Relaxed point defects in Cd2Sb2O7 (Fd-3m)

Each is one defect in a periodic cell, named by the atoms that it adds and removes. Nearby atoms may have rearranged, and its site needn't be the most stable one. Unless it was free, the lattice is the bulk crystal's, which may come from another functional.

One interstitial O atom (Cd16O57Sb16, charge -2), loosely relaxed in r2SCAN:
89
Lattice="0 10.2986 0 -10.2986 0 0 0 0 10.2986" pbc="T T T"
Sb -5.152 0.011 0.009
Cd -7.714 2.585 -0.001
Sb -2.587 2.577 0.009
Sb -10.288 5.147 0.007
Sb -7.721 7.712 0.007
O -1.287 3.862 0.747
O -6.436 9.011 0.747
O -9.014 1.284 1.281
O -5.878 1.295 1.291
O -1.812 1.271 1.268
O -3.869 3.302 1.294
O -9.004 4.419 1.288
O -6.996 6.429 1.289
O -3.858 6.439 1.278
O -0.761 6.451 1.268
O -9.028 8.486 1.266
O -3.846 9.537 1.269
O -6.434 3.864 1.541
O -1.288 9.01 1.842
Cd -7.714 -0.001 2.582
Sb -2.587 0.012 2.574
Cd -10.297 2.585 2.579
Sb -5.223 2.644 2.645
Sb -7.652 5.074 2.64
Cd -2.579 5.139 2.581
Sb -10.285 7.711 2.573
Cd -5.158 7.719 2.578
O -3.869 1.296 3.301
O -9 6.43 3.298
O -1.287 0.751 3.859
O -6.437 1.535 3.859
O -6.439 3.849 3.858
O -8.756 3.864 3.857
O -4.122 3.864 3.858
O -1.289 3.861 3.858
O -6.432 6.168 3.852
O -1.285 6.972 3.859
O -9.546 9.012 3.857
O -6.435 9.004 3.858
O -3.326 9.011 3.859
O -9.004 1.296 4.416
O -3.867 6.428 4.418
Sb -10.286 0.012 5.142
Cd -5.158 0 5.135
Sb -7.652 2.648 5.07
Cd -2.578 2.585 5.135
Cd -10.296 5.139 5.135
Sb -5.221 5.075 5.073
Cd -7.712 7.716 5.135
Sb -2.586 7.711 5.142
O -1.285 9.009 5.875
O -6.444 3.872 6.174
O -6.994 1.301 6.427
O -3.861 1.285 6.435
O -0.762 1.27 6.449
O -9.008 3.302 6.42
O -3.873 4.419 6.428
O -9.015 6.439 6.434
O -5.877 6.437 6.417
O -1.814 6.451 6.448
O -3.843 8.486 6.45
O -9.024 9.54 6.447
O -1.29 3.86 6.969
O -6.434 9.016 6.969
Sb -7.72 0.014 7.708
Cd -2.577 0.004 7.716
Sb -10.287 2.578 7.707
Cd -5.16 2.586 7.715
Cd -7.716 5.14 7.719
Sb -2.588 5.146 7.708
Cd -10.295 7.723 7.716
Sb -5.153 7.713 7.707
O -9.026 1.274 8.481
O -3.849 6.451 8.48
O -6.436 0.752 9.009
O -1.287 1.845 9.008
O -9.548 3.865 9.004
O -6.437 3.861 9.007
O -3.327 3.862 9.009
O -1.29 5.881 9.008
O -6.439 6.972 9.004
O -8.453 9.012 9.007
O -4.419 9.01 9.008
O -1.287 9.012 9.006
O -3.846 1.271 9.533
O -9.029 6.453 9.531
Cd -10.296 0.002 10.297
Cd -5.158 5.138 10.297
Cd -2.576 7.722 10.297
